Relaxed structures: I41/amd YSi2(101) on Pna21 MgSiN2(100)

2 cells of YSi2(101) on 2 of MgSiN2(100), with [010] along [01-1]; the film is strained by +4.2% and +3.0% in the plane and −3.1% along its normal. The learned potential PET-MAD placed the film on the substrate, for up to three pairs of terminations. DFT then relaxed up to 6 Å on each side of the interface, with the rest of the substrate held and the rest of the film rigid, and the same atoms of each slab alone.

The interface (28 Mg, 56 N, 60 Si and 16 Y atoms), relaxed in r2SCAN+rVV10:
160
Lattice="4.9739 6.4453 0 -4.9739 6.4453 0 0 0 46.08" pbc="T T F"
N 0.395 5.487 6.947
N 0.395 11.932 6.947
Mg -2.569 5.611 6.993
Mg 2.405 5.611 6.993
N 0.695 2.598 7.294
N 0.695 9.043 7.294
Si -2.662 8.914 7.508
Si 2.312 8.914 7.508
N -1.778 3.856 7.738
N -1.778 10.301 7.738
Mg -0.004 0.757 7.845
Si -0.017 4.114 7.8
Mg -0.004 7.202 7.845
Si -0.017 10.56 7.8
N -2.089 7.418 8.044
N 2.885 7.418 8.044
N 0.364 4.202 9.567
N 0.364 10.648 9.567
Mg -2.489 4.057 9.743
Mg 2.485 4.057 9.743
Si -2.565 7.231 9.773
Si 2.409 7.231 9.773
N -4.278 7.056 9.859
N 0.696 7.056 9.859
N -1.781 5.838 10.388
N 3.193 5.838 10.388
Mg -0.002 2.423 10.546
Si -0.05 5.625 10.482
Mg -0.002 8.868 10.546
Si -0.05 12.07 10.482
N -2.108 8.662 10.678
N 2.866 8.662 10.678
N 0.383 5.444 12.174
N 0.383 11.889 12.174
Mg -2.489 5.654 12.306
Mg 2.484 5.654 12.306
Si -2.552 8.859 12.377
Si 2.422 8.859 12.377
N 0.694 2.606 12.49
N 0.694 9.052 12.49
N -1.793 3.839 13.004
N -1.793 10.284 13.004
Si -0.065 4.031 13.117
Si -0.065 10.476 13.117
Mg -0.003 0.792 13.188
Mg -0.003 7.237 13.188
N -2.104 7.447 13.32
N 2.87 7.447 13.32
N 0.383 4.224 14.804
N 0.383 10.669 14.804
Mg -2.489 4.014 14.936
Mg 2.485 4.014 14.936
Si -2.552 7.254 15.007
Si 2.422 7.254 15.007
N -4.28 7.061 15.12
N 0.694 7.061 15.12
N -1.793 5.829 15.634
N 3.18 5.829 15.634
Si -0.065 5.637 15.747
Si -0.065 12.082 15.747
Mg -0.003 2.431 15.818
Mg -0.002 8.876 15.818
N -2.104 8.667 15.95
N 2.87 8.667 15.95
N 0.383 5.444 17.435
N 0.383 11.889 17.435
Mg -2.489 5.654 17.567
Mg 2.484 5.654 17.567
Si -2.552 8.859 17.638
Si 2.422 8.859 17.638
N 0.694 2.606 17.751
N 0.694 9.052 17.751
N -1.793 3.839 18.265
N -1.793 10.284 18.265
Mg -0.003 0.792 18.449
Si -0.065 4.031 18.378
Mg -0.003 7.237 18.449
Si -0.065 10.476 18.378
N -2.104 7.447 18.581
N 2.87 7.447 18.581
N 0.373 4.219 20.071
N 0.388 10.664 20.071
Mg -2.49 4.023 20.198
Mg 2.489 3.992 20.187
Si 2.412 7.232 20.242
Si -2.545 7.273 20.295
N -4.276 7.086 20.363
N 0.685 7.054 20.399
N -1.813 5.835 20.919
N 3.192 5.816 20.853
Si -0.094 5.631 21.007
Si -0.046 12.102 20.984
Mg 0.008 2.423 21.112
Mg 0.011 8.874 21.147
N 2.843 8.646 21.171
N -2.083 8.687 21.271
N 0.332 5.408 22.694
Mg 2.424 5.623 22.723
N 0.431 11.947 22.658
Si 2.437 8.738 22.848
Mg -2.449 5.609 22.921
Si -2.497 8.899 22.995
N 0.742 2.587 23.052
N 0.716 9.054 23.177
N -1.798 3.696 23.507
Si -0.105 3.98 23.621
N -1.74 10.38 23.615
Si -0.018 10.585 23.633
N 2.723 7.314 23.849
Mg -0.068 0.842 23.861
Mg 0.097 7.151 23.864
N -2.03 7.453 23.869
Si -2.196 7.267 25.609
Y 2.094 9.068 25.572
Si -3.999 5.339 25.723
Y 3.004 5.512 25.741
Si 0.21 4.406 25.899
Si -0.239 2.043 26.414
Si -0.079 6.689 26.646
Si 2.018 2.923 26.841
Si 0.485 10.535 27.687
Si 3.184 7.465 27.858
Y -1.208 4.066 28.526
Y -3.774 7.175 28.547
Y 0.595 7.96 29.303
Y 3.026 4.657 29.362
Si 1.182 11.046 29.921
Si 3.703 7.856 30.077
Si 0.612 2.849 30.535
Si -1.898 6.055 30.556
Si 0.324 5.201 30.855
Si -2.163 8.424 30.855
Si 2.213 6.646 31.45
Si -0.274 9.869 31.45
Y -2.037 3.378 32.102
Y -4.524 6.601 32.102
Y 2.104 3.999 33.016
Y -0.383 7.222 33.016
Si 2.828 7.177 33.669
Si 0.341 10.4 33.669
Si -0.252 2.175 34.264
Si -2.738 5.397 34.264
Si -0.526 4.54 34.553
Si -3.013 7.763 34.553
Si 1.336 5.983 35.08
Si -1.151 9.206 35.08
Y 2.156 9.217 35.795
Y -0.331 12.44 35.795
Y 1.248 3.343 36.784
Y -1.239 6.566 36.784
Si 1.978 6.503 37.24
Si -0.509 9.725 37.24
Si -1.044 1.565 38.133
Si -3.531 4.787 38.133
Si -1.288 3.951 38.525
Si -3.775 7.174 38.525
Si 0.691 5.494 38.966
Si -1.796 8.717 38.966
Y 3.621 5.197 39.196
Y 1.134 8.419 39.196

The strained slab of I41/amd YSi2(101) alone (32 Si and 16 Y atoms), relaxed in r2SCAN+rVV10:
48
Lattice="4.9739 6.4453 0 -4.9739 6.4453 0 0 0 26.88" pbc="T T F"
Y 3.985 5.456 6.781
Y 1.498 8.679 6.781
Si -0.572 1.914 7.049
Si -3.059 5.137 7.049
Si 1.398 3.45 7.472
Si -1.089 6.673 7.472
Si 1.174 5.857 7.87
Si -1.313 9.079 7.87
Si 3.034 7.327 8.749
Si 0.547 10.55 8.749
Y -1.158 4.052 9.256
Y -3.645 7.274 9.256
Y 2.932 4.653 10.22
Y 0.445 7.875 10.221
Si 3.715 7.83 10.912
Si 1.228 11.053 10.912
Si 0.6 2.859 11.406
Si -1.887 6.082 11.406
Si 0.314 5.208 11.74
Si -2.173 8.431 11.74
Si 2.204 6.653 12.335
Si -0.283 9.876 12.335
Y -2.046 3.385 12.987
Y -4.533 6.608 12.987
Y 2.095 4.006 13.901
Y -0.392 7.229 13.901
Si 2.819 7.184 14.555
Si 0.332 10.406 14.555
Si -0.261 2.182 15.149
Si -2.748 5.404 15.149
Si -0.536 4.547 15.438
Si -3.023 7.77 15.438
Si 1.327 5.99 15.965
Si -1.16 9.213 15.965
Y 2.146 9.224 16.68
Y -0.341 12.447 16.68
Y 1.239 3.35 17.669
Y -1.248 6.573 17.669
Si 1.969 6.51 18.126
Si -0.518 9.732 18.126
Si -1.053 1.572 19.018
Si -3.54 4.794 19.018
Si -1.297 3.958 19.411
Si -3.784 7.181 19.411
Si 0.682 5.501 19.851
Si -1.805 8.723 19.851
Y 3.612 5.204 20.081
Y 1.125 8.426 20.081

The interface (28 Mg, 56 N, 60 Si and 16 Y atoms), relaxed in r2SCAN+rVV10:
160
Lattice="4.9739 6.4453 0 -4.9739 6.4453 0 0 0 46.08" pbc="T T F"
N 0.395 5.487 6.824
N 0.395 11.932 6.824
Mg -2.569 5.611 6.871
Mg 2.405 5.611 6.871
N 0.695 2.598 7.171
N 0.695 9.043 7.171
Si -2.662 8.914 7.386
Si 2.312 8.914 7.386
N -1.778 3.856 7.615
N -1.778 10.301 7.615
Mg -0.004 0.757 7.722
Si -0.017 4.114 7.677
Mg -0.004 7.202 7.722
Si -0.017 10.56 7.677
N -2.089 7.418 7.921
N 2.885 7.418 7.921
N 0.364 4.202 9.444
N 0.364 10.648 9.444
Mg -2.489 4.057 9.621
Mg 2.485 4.057 9.621
N -4.278 7.056 9.737
N 0.696 7.056 9.737
Si -2.565 7.231 9.65
Si 2.409 7.231 9.65
N -1.781 5.838 10.265
N 3.193 5.838 10.265
Mg -0.002 2.423 10.423
Si -0.05 5.625 10.359
Mg -0.002 8.868 10.423
Si -0.05 12.07 10.359
N -2.108 8.662 10.555
N 2.866 8.662 10.555
N 0.383 5.444 12.051
N 0.383 11.889 12.051
Mg -2.489 5.654 12.183
Mg 2.484 5.654 12.183
Si -2.552 8.859 12.254
Si 2.422 8.859 12.254
N 0.694 2.606 12.367
N 0.694 9.052 12.367
N -1.793 3.839 12.881
N -1.793 10.284 12.881
Si -0.065 4.031 12.994
Si -0.065 10.476 12.994
Mg -0.003 0.792 13.065
Mg -0.003 7.237 13.065
N -2.104 7.447 13.197
N 2.87 7.447 13.197
N 0.383 4.224 14.681
N 0.383 10.669 14.681
Mg -2.489 4.014 14.813
Mg 2.485 4.014 14.813
Si -2.552 7.254 14.885
Si 2.422 7.254 14.885
N -4.28 7.061 14.997
N 0.694 7.061 14.997
N -1.793 5.829 15.512
N 3.18 5.829 15.512
Si -0.065 5.637 15.624
Si -0.065 12.082 15.624
Mg -0.003 2.431 15.696
Mg -0.002 8.876 15.696
N -2.104 8.667 15.828
N 2.87 8.667 15.828
N 0.383 5.444 17.312
N 0.383 11.889 17.312
Mg -2.489 5.654 17.444
Mg 2.484 5.654 17.444
Si -2.552 8.859 17.515
Si 2.422 8.859 17.515
N 0.694 2.606 17.628
N 0.694 9.052 17.628
N -1.793 3.839 18.142
N -1.793 10.284 18.142
Mg -0.003 0.792 18.326
Si -0.065 4.031 18.255
Mg -0.003 7.237 18.326
Si -0.065 10.476 18.255
N -2.104 7.447 18.458
N 2.87 7.447 18.458
N 0.398 4.234 19.938
N 0.362 10.667 19.949
Mg -2.509 4.012 20.058
Mg 2.502 4.019 20.104
Si -2.558 7.238 20.144
N 0.696 7.088 20.243
Si 2.427 7.264 20.152
N -4.285 7.044 20.254
N -1.791 5.809 20.769
N 3.17 5.853 20.812
Mg 0.034 2.425 20.942
Si -0.056 5.657 20.851
Si -0.078 12.081 20.899
Mg -0.047 8.88 20.957
N -2.133 8.637 21.09
N 2.902 8.688 21.099
N 0.39 5.504 22.542
N 0.401 11.877 22.578
Mg -2.511 5.628 22.708
Mg 2.525 5.647 22.803
Si -2.551 8.823 22.813
Si 2.435 8.825 22.767
N 0.69 2.629 22.886
N 0.723 9.007 22.865
N -1.75 10.254 23.286
N -1.75 3.812 23.503
Si 0.025 4.088 23.459
Si -0.064 10.445 23.516
Mg -0.148 7.279 23.597
Mg 0.162 0.789 23.651
N -2.257 7.368 23.751
N 2.935 7.474 23.764
Si -2.091 3.912 25.314
Si 2.723 7.8 25.485
Si 0.298 4.654 25.751
Y -2.425 6.966 25.996
Si 2.311 3.33 26.118
Si 4.648 6.447 26.18
Si 0.524 7.033 26.203
Y 0.257 10.072 26.557
Y -0.217 2.539 27.773
Y 2.368 5.638 27.888
Si -2.166 9.148 28.341
Si -4.587 6.032 28.354
Si -0.119 7.585 28.475
Si -2.682 4.433 28.672
Si -0.42 5.219 29.149
Si 2.08 8.508 29.145
Si 1.407 3.788 29.875
Si 3.9 7.07 29.895
Y -2.795 7.09 30.469
Y -0.308 10.313 30.469
Y -1.142 3.246 31.383
Y 1.345 6.469 31.383
Si 2.07 3.292 32.037
Si 4.557 6.514 32.037
Si -3.497 5.071 32.631
Si -1.01 8.294 32.631
Si -1.285 5.928 32.921
Si 1.202 9.151 32.921
Si 0.605 4.483 33.516
Si 3.091 7.706 33.516
Y -3.645 7.751 34.167
Y -1.158 10.973 34.167
Y -2.046 3.944 35.042
Y 0.441 7.167 35.042
Si 1.26 3.935 35.675
Si 3.747 7.158 35.675
Si -4.373 5.743 36.483
Si -1.886 8.966 36.483
Si -2.153 6.6 36.744
Si 0.334 9.823 36.744
Si -0.213 5.087 37.112
Si 2.274 8.31 37.112
Y 0.291 2.122 37.813
Y 2.778 5.344 37.813
Y -2.56 4.331 38.681
Y -0.073 7.554 38.681
Si 0.265 4.718 39.356
Si 2.752 7.941 39.356

The strained slab of I41/amd YSi2(101) alone (32 Si and 16 Y atoms), relaxed in r2SCAN+rVV10:
48
Lattice="4.9739 6.4453 0 -4.9739 6.4453 0 0 0 28" pbc="T T F"
Si -1.567 3.556 7.039
Si 0.92 6.778 7.039
Si 0.661 4.41 7.178
Si 3.148 7.633 7.178
Si -2.472 9.411 7.739
Si 0.015 12.634 7.74
Y -1.963 6.42 8.367
Y 0.524 9.642 8.367
Y -0.08 2.393 9.458
Y 2.407 5.615 9.458
Si -2.043 9.065 10.034
Si 0.444 12.287 10.034
Si -2.643 4.398 10.497
Si -0.157 7.62 10.497
Si -0.419 5.222 10.865
Si 2.068 8.445 10.865
Si 1.459 3.765 11.546
Si 3.946 6.988 11.546
Y -2.795 7.064 12.174
Y -0.308 10.287 12.174
Y -1.141 3.22 13.089
Y 1.346 6.443 13.089
Si 2.07 3.265 13.742
Si 4.557 6.488 13.742
Si -3.496 5.045 14.337
Si -1.009 8.268 14.337
Si -1.284 5.902 14.626
Si 1.203 9.124 14.626
Si 0.605 4.457 15.221
Si 3.092 7.679 15.221
Y -3.645 7.725 15.873
Y -1.158 10.947 15.873
Y -2.045 3.918 16.748
Y 0.442 7.141 16.748
Si 1.261 3.909 17.381
Si 3.748 7.132 17.381
Si -4.373 5.717 18.189
Si -1.886 8.939 18.189
Si -2.153 6.574 18.45
Si 0.334 9.796 18.45
Si -0.213 5.061 18.817
Si 2.274 8.284 18.817
Y 0.292 2.095 19.519
Y 2.779 5.318 19.519
Y -2.559 4.305 20.386
Y -0.073 7.527 20.386
Si 0.266 4.692 21.061
Si 2.752 7.915 21.061

The interface (28 Mg, 56 N, 60 Si and 16 Y atoms), relaxed in r2SCAN+rVV10:
160
Lattice="4.9739 6.4453 0 -4.9739 6.4453 0 0 0 46.08" pbc="T T F"
N 0.395 5.487 6.738
N 0.395 11.932 6.738
Mg -2.569 5.611 6.785
Mg 2.405 5.611 6.785
N 0.695 2.598 7.086
N 0.695 9.043 7.086
Si -2.662 8.914 7.3
Si 2.312 8.914 7.3
N -1.778 3.856 7.529
N -1.778 10.301 7.529
Mg -0.004 0.757 7.637
Si -0.017 4.114 7.591
Mg -0.004 7.202 7.637
Si -0.017 10.56 7.591
N -2.089 7.418 7.836
N 2.885 7.418 7.836
N 0.364 4.202 9.359
N 0.364 10.648 9.359
Mg -2.489 4.057 9.536
Mg 2.485 4.057 9.536
Si -2.565 7.231 9.565
Si 2.409 7.231 9.565
N -4.278 7.056 9.651
N 0.696 7.056 9.651
N -1.781 5.838 10.18
N 3.193 5.838 10.18
Mg -0.002 2.423 10.338
Si -0.05 5.625 10.274
Mg -0.002 8.868 10.338
Si -0.05 12.07 10.274
N -2.108 8.662 10.47
N 2.866 8.662 10.47
N 0.383 5.444 11.966
N 0.383 11.889 11.966
Mg -2.489 5.654 12.097
Mg 2.484 5.654 12.097
Si -2.552 8.859 12.169
Si 2.422 8.859 12.169
N 0.694 2.606 12.282
N 0.694 9.052 12.282
N -1.793 3.839 12.796
N -1.793 10.284 12.796
Si -0.065 4.031 12.909
Si -0.065 10.476 12.909
Mg -0.003 0.792 12.98
Mg -0.003 7.237 12.98
N -2.104 7.447 13.112
N 2.87 7.447 13.112
N 0.383 4.224 14.596
N 0.383 10.669 14.596
Mg -2.489 4.014 14.728
Mg 2.485 4.014 14.728
Si -2.552 7.254 14.799
Si 2.422 7.254 14.799
N -4.28 7.061 14.912
N 0.694 7.061 14.912
N -1.793 5.829 15.426
N 3.18 5.829 15.426
Si -0.065 5.637 15.539
Si -0.065 12.082 15.539
Mg -0.003 2.431 15.61
Mg -0.002 8.876 15.61
N -2.104 8.667 15.742
N 2.87 8.667 15.742
N 0.383 5.444 17.227
N 0.383 11.889 17.227
Mg -2.489 5.654 17.358
Mg 2.484 5.654 17.358
Si -2.552 8.859 17.43
Si 2.422 8.859 17.43
N 0.694 2.606 17.542
N 0.694 9.052 17.542
N -1.793 3.839 18.057
N -1.793 10.284 18.057
Mg -0.003 0.792 18.241
Si -0.065 4.031 18.169
Mg -0.003 7.237 18.241
Si -0.065 10.476 18.169
N -2.104 7.447 18.373
N 2.87 7.447 18.373
N 0.385 10.66 19.841
N 0.382 4.227 19.861
Mg -2.479 4.027 19.994
Mg 2.483 4.026 19.987
Si -2.551 7.251 20.068
Si 2.431 7.269 20.073
N -4.283 7.069 20.168
N 0.699 7.074 20.181
N -1.789 5.837 20.722
N 3.182 5.839 20.698
Si -0.059 5.643 20.804
Si -0.064 12.076 20.757
Mg 0.049 2.445 20.927
Mg -0.017 8.874 20.884
N -2.133 8.678 21.006
N 2.898 8.693 21.019
N 0.414 11.845 22.406
N 0.419 5.414 22.478
Mg -2.471 5.649 22.712
Mg 2.469 5.579 22.657
Si -2.47 8.813 22.734
Si 2.433 8.897 22.701
N 0.708 9.041 22.818
N 0.748 2.503 22.966
N -1.77 10.257 23.346
Mg -0.127 0.669 23.383
N -1.733 3.813 23.42
Si -0.071 10.473 23.388
Si 0.023 4.035 23.511
Mg 0.03 7.209 23.604
N 2.856 7.426 23.569
N -2.018 7.431 23.695
Si 2.326 7.495 25.239
Si 0.474 11.68 25.361
Y -3.197 7.952 25.527
Y -1.656 4.245 25.779
Y 2.802 5.095 26.833
Y 0.417 8.493 26.985
Si 3.631 8.077 27.176
Si 0.976 11.4 27.564
Si 0.366 3.246 27.806
Si -1.968 6.463 27.833
Si -2.346 8.829 28.223
Si 0.259 5.673 28.27
Si 2.119 7.169 28.872
Si -0.584 10.324 28.977
Y 0.37 0.64 29.532
Y -2.116 3.818 29.544
Y -0.596 7.62 30.436
Y 1.87 4.416 30.454
Si 2.675 7.61 31.102
Si 0.188 10.833 31.102
Si -0.405 2.608 31.697
Si -2.892 5.83 31.697
Si -0.68 4.974 31.986
Si -3.167 8.196 31.986
Si 1.21 6.419 32.582
Si -1.277 9.641 32.582
Y 4.421 6.373 33.233
Y 1.934 9.596 33.233
Y 1.1 3.772 34.147
Y -1.387 6.995 34.147
Si 1.831 6.939 34.771
Si -0.656 10.162 34.771
Si -1.259 1.95 35.424
Si -3.746 5.172 35.424
Si -1.517 4.322 35.736
Si -4.004 7.545 35.736
Si 0.376 5.798 36.289
Si -2.111 9.021 36.289
Y 3.425 5.591 36.889
Y 0.938 8.813 36.889
Y 0.216 3.09 37.938
Y -2.271 6.313 37.938
Si 0.8 6.123 38.565
Si -1.687 9.346 38.565
Si 2.7 7.602 39.032
Si 0.213 10.825 39.032
Si -0.085 0.276 39.387
Si -2.572 3.499 39.387

The strained slab of I41/amd YSi2(101) alone (32 Si and 16 Y atoms), relaxed in r2SCAN+rVV10:
48
Lattice="4.9739 6.4453 0 -4.9739 6.4453 0 0 0 28" pbc="T T F"
Si 2.964 7.743 6.961
Si 0.477 10.966 6.961
Y -1.688 4.119 7.585
Y -4.175 7.342 7.585
Y 3.002 5.198 8.527
Y 0.515 8.421 8.527
Si 3.474 8.141 9.198
Si 0.987 11.364 9.198
Si 0.443 3.189 9.419
Si -2.044 6.411 9.42
Si 0.18 5.553 9.812
Si -2.307 8.776 9.812
Si 2.004 7 10.639
Si -0.483 10.223 10.639
Y 0.4 0.602 11.25
Y -2.087 3.825 11.25
Y 1.88 4.312 12.066
Y -0.607 7.534 12.066
Si 2.716 7.569 12.781
Si 0.229 10.792 12.781
Si -0.364 2.567 13.375
Si -2.85 5.789 13.375
Si -0.639 4.933 13.664
Si -3.126 8.155 13.664
Si 1.251 6.378 14.26
Si -1.236 9.6 14.26
Y 4.462 6.332 14.911
Y 1.975 9.555 14.911
Y 1.141 3.731 15.825
Y -1.345 6.954 15.825
Si 1.872 6.898 16.449
Si -0.614 10.121 16.449
Si -1.218 1.909 17.102
Si -3.705 5.131 17.102
Si -1.476 4.281 17.414
Si -3.963 7.503 17.414
Si 0.417 5.757 17.967
Si -2.07 8.98 17.967
Y 3.466 5.55 18.567
Y 0.979 8.772 18.567
Y 0.258 3.049 19.616
Y -2.229 6.272 19.616
Si 0.841 6.082 20.243
Si -1.646 9.305 20.243
Si 2.741 7.561 20.71
Si 0.254 10.784 20.71
Si -0.044 0.235 21.065
Si -2.531 3.458 21.065
